Relaxed structures: GaAs/In0.125Al0.875As0.75P0.25 on GaAs(001)

Each layer is strained to the substrate's lattice, and an alloy is one quasirandom cell.

A superlattice of the two layers (Al20As43Ga24In4P5), relaxed in r2SCAN:
96
Lattice="7.9917 0 0 0 7.9917 0 0 0 33.9837" pbc="T T T"
Ga 4.012 4.056 0.71
Ga 4.01 7.929 0.704
Ga 7.973 7.964 0.733
Ga 7.972 4.019 0.772
As 2.011 4.007 2.125
As 2.003 7.979 2.112
As 5.977 4.026 2.167
As 5.984 7.959 2.15
Ga 2.009 1.995 3.522
Ga 5.982 1.994 3.53
Ga 1.999 5.995 3.543
Ga 5.991 5.996 3.589
As 0.002 1.997 4.931
As 3.993 1.995 4.95
As 0.01 5.994 4.966
As 3.984 5.995 4.969
Ga 0.003 0.006 6.36
Ga 3.992 0.003 6.364
Ga 0.003 3.989 6.361
Ga 3.992 3.992 6.365
As 1.999 0.003 7.77
As 5.992 0.002 7.766
As 1.998 3.992 7.774
As 5.993 3.993 7.77
Ga 2.001 1.994 9.178
Ga 5.991 1.995 9.178
Ga 2 5.996 9.176
Ga 5.991 5.996 9.177
As 0.003 1.988 10.574
As 3.993 1.996 10.591
As 0.001 6.003 10.578
As 3.995 5.996 10.596
Ga 0.004 0.003 11.999
Ga 3.992 0.005 12.01
Ga 0.005 3.992 11.958
Ga 3.992 3.991 12.001
As 1.992 0.004 13.426
As 5.999 0.012 13.407
As 1.974 3.992 13.392
As 6.018 3.984 13.37
Ga 1.971 2.013 14.83
Ga 6.021 2.014 14.817
Ga 1.975 5.98 14.814
Ga 6.013 5.978 14.766
As 4.019 5.901 16.143
As 4.002 2.094 16.183
As 7.963 5.995 16.235
As 7.985 1.997 16.296
Al 4.022 4.016 17.665
Al 7.97 4.025 17.682
In 4.032 7.978 17.672
Al 7.962 7.963 17.689
As 2.008 4.114 19.034
As 5.989 4.009 19.14
As 1.909 7.875 19.124
As 6.089 7.983 19.251
In 1.98 2.019 20.555
Al 6.011 2.028 20.592
Al 2.028 5.974 20.61
Al 5.969 5.967 20.631
As 0.013 5.971 22.018
P 3.988 5.981 21.982
As 4.079 2.007 22.06
As 7.908 2.016 22.105
Al 3.966 4.05 23.403
Al 4.004 7.935 23.368
Al 7.984 7.971 23.44
Al 0.037 4.013 23.473
P 2.015 4.003 24.788
As 5.984 4.013 24.799
As 2.023 7.986 24.813
As 5.968 7.976 24.828
Al 5.959 2.018 26.209
Al 2.035 2.056 26.173
Al 2.029 5.938 26.179
Al 5.96 5.976 26.215
P 3.989 2.102 27.52
P 3.995 5.892 27.503
As 0.009 2.006 27.603
As 7.988 5.987 27.577
Al 4.012 4.009 28.928
In 4.003 7.984 28.931
Al 7.976 4.017 29.018
Al 7.982 7.971 29.004
As 2.026 4.107 30.344
As 5.967 4.004 30.43
As 1.921 7.884 30.445
As 6.068 7.986 30.511
In 1.991 2.027 31.876
Al 5.996 2.018 31.871
Al 2.041 5.968 31.916
Al 5.953 5.976 31.904
P 4.001 5.989 33.28
As 7.989 5.969 33.286
As 4.092 1.999 33.368
As 7.891 2.015 33.385
